Relaxed structures: Fddd Sc2Se3(001) on Fm-3m CaF2(110)

1 cell of Sc2Se3(001) on 2 of CaF2(110), with [1-10] along [1-1-2]; the film is strained by +0.1% and −0.2% in the plane and +0.1% along its normal. The learned potential PET-MAD placed the film on the substrate, for up to three pairs of terminations. DFT then relaxed up to 6 Å on each side of the interface, with the rest of the substrate held and the rest of the film rigid, and the same atoms of each slab alone.

The interface (20 Ca, 40 F, 16 Sc and 24 Se atoms), relaxed in r2SCAN+rVV10:
100
Lattice="3.8374 5.4269 0 -3.8374 5.4269 0 0 0 56" pbc="T T F"
F 0.003 1.426 7.431
F 0.003 4 7.439
F 0.003 6.853 7.431
F 0.003 9.427 7.439
Ca -1.916 2.713 7.618
Ca -1.916 8.14 7.618
Ca -3.836 5.427 9.29
Ca 0.001 5.427 9.29
F -1.916 4.078 9.395
F 1.921 4.078 9.395
F -1.917 6.775 9.393
F 1.921 6.775 9.393
F 0.001 1.355 11.277
Ca -1.918 2.713 11.312
F 0.001 4.071 11.277
F 0.001 6.782 11.277
Ca -1.918 8.14 11.312
F 0.001 9.498 11.277
Ca 0 0 13.206
F -1.919 4.07 13.206
F 1.919 4.07 13.206
Ca 0 5.427 13.206
F -1.919 6.784 13.206
F 1.919 6.784 13.206
F 0 1.357 15.125
Ca -1.919 2.713 15.125
Ca 1.919 2.713 15.125
F 0 4.07 15.125
F 0 6.784 15.125
F 0 9.497 15.125
Ca 0 0 17.044
F -1.919 4.07 17.044
F 1.919 4.07 17.044
Ca 0 5.427 17.044
F -1.919 6.784 17.044
F 1.919 6.784 17.044
F 0 1.357 18.962
Ca -1.919 2.713 18.962
Ca 1.919 2.713 18.962
F 0 4.07 18.962
F 0 6.784 18.962
F 0 9.497 18.962
F 1.911 4.074 20.834
F -1.915 6.77 20.838
Ca 0.016 5.435 20.885
Ca 3.827 5.439 20.872
F 1.909 6.787 20.871
F -1.896 4.066 20.962
F 0.007 1.449 22.689
Ca 1.923 2.72 22.706
F -0.035 6.865 22.72
F -0.095 9.562 22.825
F 0.159 4.157 22.932
Ca 1.914 8.141 22.892
F 1.894 6.402 24.455
Ca -3.735 5.539 24.639
F -1.977 6.91 24.57
F -1.885 4.162 24.664
Ca -0.179 5.628 24.678
F -0.701 9.115 25.689
Se 0.04 0.759 27.533
Se 0.012 6.275 27.521
Sc -0.132 8.932 27.569
Se -1.943 3.514 29.331
Se 1.888 3.494 29.412
Sc -1.917 6.189 29.381
Sc 1.938 6.243 29.359
Se 0.002 0.76 31.278
Se 0.04 6.251 31.271
Sc 0.014 8.93 31.307
Se -1.927 3.486 33.229
Se 1.958 3.529 33.229
Sc 1.936 6.22 33.204
Se -0.003 0.793 35.118
Sc 0.016 3.505 35.096
Se 0.042 6.217 35.119
Sc 0.015 8.933 35.142
Se -1.879 3.491 37.01
Se 1.908 3.528 37.008
Sc 1.938 6.223 37.032
Se -0.013 0.817 38.989
Sc 0.018 3.509 38.964
Se 0.044 6.204 38.989
Se -1.878 3.503 40.878
Se 1.916 3.505 40.878
Sc -1.904 6.218 40.854
Sc 1.935 6.218 40.904
Se 0.04 0.815 42.77
Sc 0.018 3.506 42.792
Se -0.011 6.199 42.768
Sc -1.902 6.22 44.646
Se -1.882 3.542 44.741
Se 1.915 3.473 44.74
Se -0.04 0.781 46.547
Se 0.07 6.232 46.547
Sc 0.013 3.508 46.698
Sc 0.015 8.936 46.692
Sc -1.903 6.224 48.183
Se 1.942 3.342 48.56
Se -1.912 3.673 48.559

The strained slab of Fddd Sc2Se3(001) alone (16 Sc and 24 Se atoms), relaxed in r2SCAN+rVV10:
40
Lattice="3.8374 5.4269 0 -3.8374 5.4269 0 0 0 34.56" pbc="T T F"
Se 0.057 0.645 6.721
Se 0.036 6.415 6.721
Sc 0.047 8.957 7.073
Sc -1.871 6.244 8.59
Sc 1.965 6.244 8.581
Se -1.831 3.542 8.724
Se 1.923 3.517 8.723
Se 0.02 0.785 10.532
Se 0.073 6.274 10.532
Sc 0.046 8.956 10.634
Se -1.898 3.508 12.51
Se 1.988 3.552 12.509
Sc 1.966 6.242 12.485
Se 0.026 0.815 14.399
Sc 0.046 3.528 14.377
Se 0.071 6.239 14.399
Sc 0.044 8.955 14.422
Se -1.849 3.513 16.291
Se 1.937 3.551 16.289
Sc 1.967 6.245 16.313
Sc 0.048 3.531 18.245
Se 0.016 0.839 18.27
Se 0.073 6.226 18.27
Sc -1.875 6.241 20.134
Se -1.849 3.526 20.159
Se 1.946 3.528 20.158
Sc 1.965 6.241 20.185
Se 0.019 6.222 22.048
Se 0.069 0.837 22.051
Sc 0.047 3.528 22.072
Sc -1.873 6.242 23.927
Se 1.944 3.495 24.02
Se -1.852 3.564 24.021
Se -0.01 0.803 25.828
Se 0.099 6.254 25.828
Sc 0.042 3.531 25.979
Sc 0.045 8.958 25.973
Sc -1.874 6.246 27.464
Se 1.971 3.364 27.841
Se -1.882 3.695 27.84
